Relaxed structures from a DFT study of the etch step COF2(g) → COF (on 1 N and 1 Si) + F (on 1 Si) (COF2 breaking its C-F bond) on bare β-Si3N4(0001)

They can include metastable forms, forms that only their symmetry keeps from distorting, and reference structures, such as a clean host or a free molecule. Many lattices were held, and may come from another functional. Learned potentials proposed many of the starting structures, and made any amorphous part.

A slab (1 C, 2 F, 18 H, 60 N, 1 O and 45 Si atoms), relaxed in r2SCAN+rVV10 with the first 60 atoms held:
127
Lattice="13.1581 0 0 -6.5791 11.3953 0 0 0 22.5" pbc="T T F"
H 10.907 0.976 6
H 6.859 1.361 6
H 1.971 1.461 6
H 4.328 4.775 6
H 0.28 5.159 6
H 8.55 5.26 6
H -2.251 8.573 6
H 6.859 8.958 6
H 1.971 9.058 6
H 4.546 1.866 6.36
H -0.657 2.727 6.36
H 9.269 3.005 6.359
H -2.033 5.664 6.36
H 5.922 6.525 6.36
H 2.689 6.803 6.359
H 4.546 9.463 6.36
H -0.657 10.323 6.36
H -3.89 10.602 6.359
N 8.772 0 7.197
Si 10.487 0.212 7.197
Si 7.731 1.379 7.197
Si 1.52 2.207 7.197
N -0.203 2.392 7.197
N 4.609 2.426 7.197
N 8.752 2.779 7.197
N 2.193 3.798 7.197
Si 3.908 4.011 7.197
Si 1.152 5.177 7.197
Si 8.099 6.006 7.197
N -1.97 6.225 7.197
N 6.376 6.191 7.197
N 2.173 6.577 7.197
N -4.386 7.597 7.197
Si -2.672 7.809 7.197
Si 7.731 8.975 7.197
Si 1.52 9.804 7.197
N -0.203 9.989 7.197
N 4.609 10.023 7.197
N -4.406 10.375 7.197
N 4.386 0 8.649
N 10.985 1.02 8.649
N 1.97 1.372 8.649
N 6.783 1.406 8.649
Si 5.059 1.591 8.649
Si -1.152 2.42 8.649
Si 9.251 3.586 8.649
N -2.193 3.799 8.649
N 4.406 4.818 8.649
N 0.203 5.205 8.649
N 8.549 5.171 8.649
Si -1.52 5.389 8.649
Si 5.427 6.218 8.649
Si 2.672 7.384 8.649
N 4.386 7.597 8.649
N -2.173 8.617 8.649
N 1.97 8.969 8.649
N 6.782 9.003 8.649
Si 5.059 9.188 8.649
Si -1.152 10.017 8.649
Si -3.908 11.183 8.649
Si 10.482 0.209 10.068
Si 7.738 1.386 10.068
Si 1.501 2.188 10.127
N -0.221 2.359 10.101
N 4.669 2.417 10.12
N 8.752 2.779 10.089
N 2.229 3.793 10.137
Si 3.952 3.99 10.091
Si 1.182 5.183 10.065
Si 8.063 6.009 10.055
N -1.94 6.216 10.11
N 6.346 6.176 10.104
N 2.157 6.617 10.108
Si -2.665 7.786 10.074
Si 7.73 9.008 10.11
Si 1.483 9.803 10.069
N -0.238 9.956 10.114
N 4.622 10.034 10.084
N -4.41 10.404 10.133
N 2.182 11.388 10.111
N 8.759 7.59 10.15
N 10.878 1.063 11.53
N 6.816 1.319 11.544
N 0.242 5.12 11.516
N 8.556 5.116 11.475
N -2.258 8.634 11.55
N 6.727 8.922 11.512
N 2.006 9.048 11.543
N 1.997 1.407 11.596
Si 5.083 1.585 11.65
Si -1.125 2.415 11.641
Si 9.293 3.534 11.591
N -2.181 3.788 11.558
N 4.415 4.85 11.587
Si -1.473 5.354 11.614
Si 5.391 6.29 11.574
Si 2.618 7.411 11.64
N 4.338 7.621 11.595
Si 5.003 9.22 11.586
Si -1.164 10.003 11.642
Si -3.903 11.219 11.627
N -2.192 11.388 11.626
Si 10.443 0.024 12.793
Si 7.936 1.489 12.801
Si 3.846 3.768 12.801
Si 1.379 5.239 12.77
Si 8.125 5.976 12.807
Si -2.654 7.539 12.77
Si 1.335 9.976 12.795
N 6.556 6.584 12.9
N -0.24 2.352 13.021
N 4.71 2.44 13.036
N 8.734 2.865 13.038
N -1.897 6.154 13.028
N 2.129 6.635 13.034
Si 7.311 8.249 12.954
N -0.246 9.969 13.05
N 4.566 9.999 13.004
N -4.48 10.327 12.978
Si 1.377 2.206 13.052
N 2.194 3.815 13.208
N -4.293 7.45 13.228
N 8.759 0.034 13.263
C -4.991 10.117 14.1
F 2 1.469 14.305
O 7.201 9.207 14.314
F -4.621 10.627 15.253

A slab (1 C, 2 F, 18 H, 60 N, 1 O and 45 Si atoms), relaxed in r2SCAN+rVV10 with the first 60 atoms held:
127
Lattice="13.1581 0 0 -6.5791 11.3953 0 0 0 22.5" pbc="T T F"
H 10.907 0.976 6
H 6.859 1.361 6
H 1.971 1.461 6
H 4.328 4.775 6
H 0.28 5.159 6
H 8.55 5.26 6
H -2.251 8.573 6
H 6.859 8.958 6
H 1.971 9.058 6
H 4.546 1.866 6.36
H -0.657 2.727 6.36
H 9.269 3.005 6.359
H -2.033 5.664 6.36
H 5.922 6.525 6.36
H 2.689 6.803 6.359
H 4.546 9.463 6.36
H -0.657 10.323 6.36
H -3.89 10.602 6.359
N 8.772 0 7.197
Si 10.487 0.212 7.197
Si 7.731 1.379 7.197
Si 1.52 2.207 7.197
N -0.203 2.392 7.197
N 4.609 2.426 7.197
N 8.752 2.779 7.197
N 2.193 3.798 7.197
Si 3.908 4.011 7.197
Si 1.152 5.177 7.197
Si 8.099 6.006 7.197
N -1.97 6.225 7.197
N 6.376 6.191 7.197
N 2.173 6.577 7.197
N -4.386 7.597 7.197
Si -2.672 7.809 7.197
Si 7.731 8.975 7.197
Si 1.52 9.804 7.197
N -0.203 9.989 7.197
N 4.609 10.023 7.197
N -4.406 10.375 7.197
N 4.386 0 8.649
N 10.985 1.02 8.649
N 1.97 1.372 8.649
N 6.783 1.406 8.649
Si 5.059 1.591 8.649
Si -1.152 2.42 8.649
Si 9.251 3.586 8.649
N -2.193 3.799 8.649
N 4.406 4.818 8.649
N 0.203 5.205 8.649
N 8.549 5.171 8.649
Si -1.52 5.389 8.649
Si 5.427 6.218 8.649
Si 2.672 7.384 8.649
N 4.386 7.597 8.649
N -2.173 8.617 8.649
N 1.97 8.969 8.649
N 6.782 9.003 8.649
Si 5.059 9.188 8.649
Si -1.152 10.017 8.649
Si -3.908 11.183 8.649
N 8.764 0.002 10.109
Si 10.493 0.182 10.069
Si 7.737 1.403 10.077
Si 1.486 2.203 10.081
N -0.242 2.349 10.117
N 4.655 2.419 10.108
N 8.729 2.826 10.115
N 2.192 3.787 10.108
Si 3.917 3.985 10.073
Si 1.181 5.204 10.096
Si 8.063 6.004 10.074
N 6.347 6.148 10.118
N -1.959 6.216 10.111
N 2.165 6.617 10.103
N 8.765 7.6 10.125
Si -2.675 7.791 10.059
Si 7.741 9.013 10.075
Si 1.494 9.801 10.074
N -0.233 9.953 10.11
N 4.658 10.017 10.112
N -4.416 10.419 10.118
N 10.869 1.025 11.543
N 4.303 4.84 11.539
N 0.234 5.135 11.53
Si -1.454 5.31 11.516
N -2.238 8.618 11.532
N 6.813 8.924 11.549
N 2.038 9.037 11.532
N 4.386 0.006 11.592
N 6.803 1.324 11.553
N 2 1.438 11.565
Si 5.063 1.603 11.643
Si -1.173 2.368 11.645
Si 9.239 3.593 11.639
N 10.96 3.782 11.611
N 8.635 5.248 11.555
Si 5.383 6.202 11.633
Si 2.66 7.378 11.648
N 4.383 7.597 11.584
Si 5.069 9.17 11.637
Si -1.157 10.026 11.629
Si -3.908 11.222 11.642
Si 7.952 1.446 12.794
Si 1.308 2.397 12.807
Si 3.769 3.803 12.781
Si 7.897 6.129 12.796
Si -2.728 7.666 12.804
Si -5.218 9.05 12.799
Si 1.336 9.911 12.798
Si 3.864 11.356 12.795
N -0.273 2.295 13.045
N 4.583 2.436 13.014
N 8.745 2.816 13.041
Si 1.134 5.351 13.027
N 6.324 6.196 13.037
N -1.828 6.266 12.964
N 2.108 6.65 13.015
N -0.25 9.939 13.037
N 4.659 9.992 13.044
N -4.331 10.36 13.036
N 2.119 3.844 13.262
N 8.786 7.568 13.27
N 2.183 11.373 13.257
O -0.069 5.312 14.201
C -1.277 5.864 14.231
F -2.13 5.035 14.883
F -1.281 7.034 14.998

A slab (1 C, 2 F, 18 H, 60 N, 1 O and 45 Si atoms), relaxed in r2SCAN+rVV10 with the first 60 atoms held:
127
Lattice="13.1581 0 0 -6.5791 11.3953 0 0 0 22.5" pbc="T T F"
H 10.907 0.976 6
H 6.859 1.361 6
H 1.971 1.461 6
H 4.328 4.775 6
H 0.28 5.159 6
H 8.55 5.26 6
H -2.251 8.573 6
H 6.859 8.958 6
H 1.971 9.058 6
H 4.546 1.866 6.36
H -0.657 2.727 6.36
H 9.269 3.005 6.359
H -2.033 5.664 6.36
H 5.922 6.525 6.36
H 2.689 6.803 6.359
H 4.546 9.463 6.36
H -0.657 10.323 6.36
H -3.89 10.602 6.359
N 8.772 0 7.197
Si 10.487 0.212 7.197
Si 7.731 1.379 7.197
Si 1.52 2.207 7.197
N -0.203 2.392 7.197
N 4.609 2.426 7.197
N 8.752 2.779 7.197
N 2.193 3.798 7.197
Si 3.908 4.011 7.197
Si 1.152 5.177 7.197
Si 8.099 6.006 7.197
N -1.97 6.225 7.197
N 6.376 6.191 7.197
N 2.173 6.577 7.197
N -4.386 7.597 7.197
Si -2.672 7.809 7.197
Si 7.731 8.975 7.197
Si 1.52 9.804 7.197
N -0.203 9.989 7.197
N 4.609 10.023 7.197
N -4.406 10.375 7.197
N 4.386 0 8.649
N 10.985 1.02 8.649
N 1.97 1.372 8.649
N 6.783 1.406 8.649
Si 5.059 1.591 8.649
Si -1.152 2.42 8.649
Si 9.251 3.586 8.649
N -2.193 3.799 8.649
N 4.406 4.818 8.649
N 0.203 5.205 8.649
N 8.549 5.171 8.649
Si -1.52 5.389 8.649
Si 5.427 6.218 8.649
Si 2.672 7.384 8.649
N 4.386 7.597 8.649
N -2.173 8.617 8.649
N 1.97 8.969 8.649
N 6.782 9.003 8.649
Si 5.059 9.188 8.649
Si -1.152 10.017 8.649
Si -3.908 11.183 8.649
N 8.762 0.006 10.108
Si 10.496 0.174 10.096
Si 7.744 1.41 10.081
Si 1.506 2.22 10.059
N -0.216 2.386 10.111
N 4.652 2.413 10.118
N 8.734 2.834 10.117
N 2.2 3.803 10.125
Si 3.935 3.983 10.075
Si 1.169 5.209 10.074
Si 8.069 6.015 10.069
N -1.917 6.221 10.115
N 6.346 6.151 10.112
N 2.151 6.624 10.118
N -4.38 7.602 10.109
Si -2.653 7.792 10.077
Si 7.741 8.998 10.073
Si 1.493 9.809 10.074
N -0.233 9.952 10.108
N 4.648 10.01 10.103
N -4.422 10.418 10.11
N 10.91 1.026 11.53
N 2.001 1.427 11.532
Si -1.253 2.401 11.516
N 4.323 4.83 11.55
N 8.611 5.268 11.543
N 6.808 8.909 11.532
N 2.038 9.047 11.54
N 6.824 1.347 11.565
Si 5.093 1.571 11.642
Si 9.217 3.63 11.646
N 10.954 3.81 11.612
N 0.228 5.092 11.555
Si -1.507 5.395 11.639
Si 5.407 6.219 11.637
Si 2.68 7.431 11.633
N 4.388 7.599 11.584
N -2.254 8.64 11.553
Si 5.06 9.201 11.648
Si -1.143 10.008 11.643
Si -3.898 11.182 11.628
N -2.189 11.392 11.591
Si 8.001 1.466 12.808
Si 1.423 2.328 12.803
Si 3.867 3.791 12.799
Si 1.36 5.29 12.796
Si 7.903 6.17 12.795
Si -2.722 7.583 12.794
Si -5.242 9.081 12.798
Si 1.408 10.029 12.781
Si 10.646 0.14 13.028
N -0.239 2.245 12.966
N 4.556 2.367 13.036
N 8.703 2.886 13.045
N -1.933 6.211 13.041
N 6.324 6.164 13.044
N 2.205 6.618 13.037
N -0.182 10.009 13.013
N 4.705 10.042 13.015
N -4.426 10.442 13.037
N 8.848 0.041 13.262
N 2.161 3.8 13.27
N 8.759 7.616 13.258
O 11.209 1.202 14.202
C -0.876 1.986 14.232
F -1.191 3.15 14.852
F 0.129 1.432 15.025

A slab (1 C, 2 F, 18 H, 60 N, 1 O and 45 Si atoms), relaxed in r2SCAN+rVV10 with the first 60 atoms held:
127
Lattice="13.1581 0 0 -6.5791 11.3953 0 0 0 22.5" pbc="T T F"
H 10.907 0.976 6
H 6.859 1.361 6
H 1.971 1.461 6
H 4.328 4.775 6
H 0.28 5.159 6
H 8.55 5.26 6
H -2.251 8.573 6
H 6.859 8.958 6
H 1.971 9.058 6
H 4.546 1.866 6.36
H -0.657 2.727 6.36
H 9.269 3.005 6.359
H -2.033 5.664 6.36
H 5.922 6.525 6.36
H 2.689 6.803 6.359
H 4.546 9.463 6.36
H -0.657 10.323 6.36
H -3.89 10.602 6.359
N 8.772 0 7.197
Si 10.487 0.212 7.197
Si 7.731 1.379 7.197
Si 1.52 2.207 7.197
N -0.203 2.392 7.197
N 4.609 2.426 7.197
N 8.752 2.779 7.197
N 2.193 3.798 7.197
Si 3.908 4.011 7.197
Si 1.152 5.177 7.197
Si 8.099 6.006 7.197
N -1.97 6.225 7.197
N 6.376 6.191 7.197
N 2.173 6.577 7.197
N -4.386 7.597 7.197
Si -2.672 7.809 7.197
Si 7.731 8.975 7.197
Si 1.52 9.804 7.197
N -0.203 9.989 7.197
N 4.609 10.023 7.197
N -4.406 10.375 7.197
N 4.386 0 8.649
N 10.985 1.02 8.649
N 1.97 1.372 8.649
N 6.783 1.406 8.649
Si 5.059 1.591 8.649
Si -1.152 2.42 8.649
Si 9.251 3.586 8.649
N -2.193 3.799 8.649
N 4.406 4.818 8.649
N 0.203 5.205 8.649
N 8.549 5.171 8.649
Si -1.52 5.389 8.649
Si 5.427 6.218 8.649
Si 2.672 7.384 8.649
N 4.386 7.597 8.649
N -2.173 8.617 8.649
N 1.97 8.969 8.649
N 6.782 9.003 8.649
Si 5.059 9.188 8.649
Si -1.152 10.017 8.649
Si -3.908 11.183 8.649
N 8.764 0.007 10.11
Si 10.495 0.172 10.081
Si 7.743 1.409 10.077
Si 1.514 2.2 10.104
N -0.215 2.376 10.115
N 4.647 2.414 10.112
N 8.744 2.825 10.116
N 2.202 3.793 10.119
Si 3.928 3.985 10.07
Si 1.173 5.195 10.069
Si 8.068 6.012 10.07
N -1.924 6.212 10.115
N 6.348 6.157 10.11
N 2.149 6.62 10.114
N -4.381 7.599 10.116
Si -2.653 7.787 10.076
Si 7.741 9 10.074
Si 1.488 9.81 10.07
N -0.235 9.956 10.11
N 4.65 10.012 10.104
N -4.424 10.417 10.107
N 10.911 1.029 11.522
Si -1.235 2.397 11.509
N 4.32 4.847 11.532
N 0.231 5.081 11.546
N 8.607 5.244 11.539
N 6.802 8.9 11.532
N 2.034 9.053 11.535
N 4.384 0 11.584
N 6.813 1.35 11.553
N 1.952 1.409 11.589
Si 5.077 1.579 11.634
Si 9.229 3.617 11.641
N -2.188 3.799 11.631
Si -1.492 5.393 11.637
Si 5.402 6.223 11.629
Si 2.67 7.43 11.632
N 4.382 7.605 11.588
N -2.243 8.62 11.551
Si 5.061 9.198 11.646
Si -1.161 10.007 11.641
Si -3.908 11.183 11.633
Si 7.97 1.467 12.798
Si 3.856 3.811 12.783
Si 1.39 5.282 12.766
Si 7.899 6.136 12.796
Si -2.716 7.567 12.794
Si 7.933 9.025 12.784
Si 1.374 10.005 12.776
Si 10.564 0.109 12.957
N -0.236 2.233 13.039
N 4.575 2.401 13.014
N 8.731 2.856 13.045
N -1.924 6.195 13.045
N 6.319 6.16 13.039
N 2.167 6.649 13.032
N -0.211 10.003 13.022
N 4.696 10.055 13.014
N -4.359 10.344 13.012
Si 1.575 2.198 13.051
N 2.172 3.828 13.231
N 8.81 0.03 13.251
N 8.765 7.567 13.26
C -0.898 1.846 14.11
O 11.167 1.216 14.178
F 1.928 1.406 14.354
F -0.392 2.137 15.281
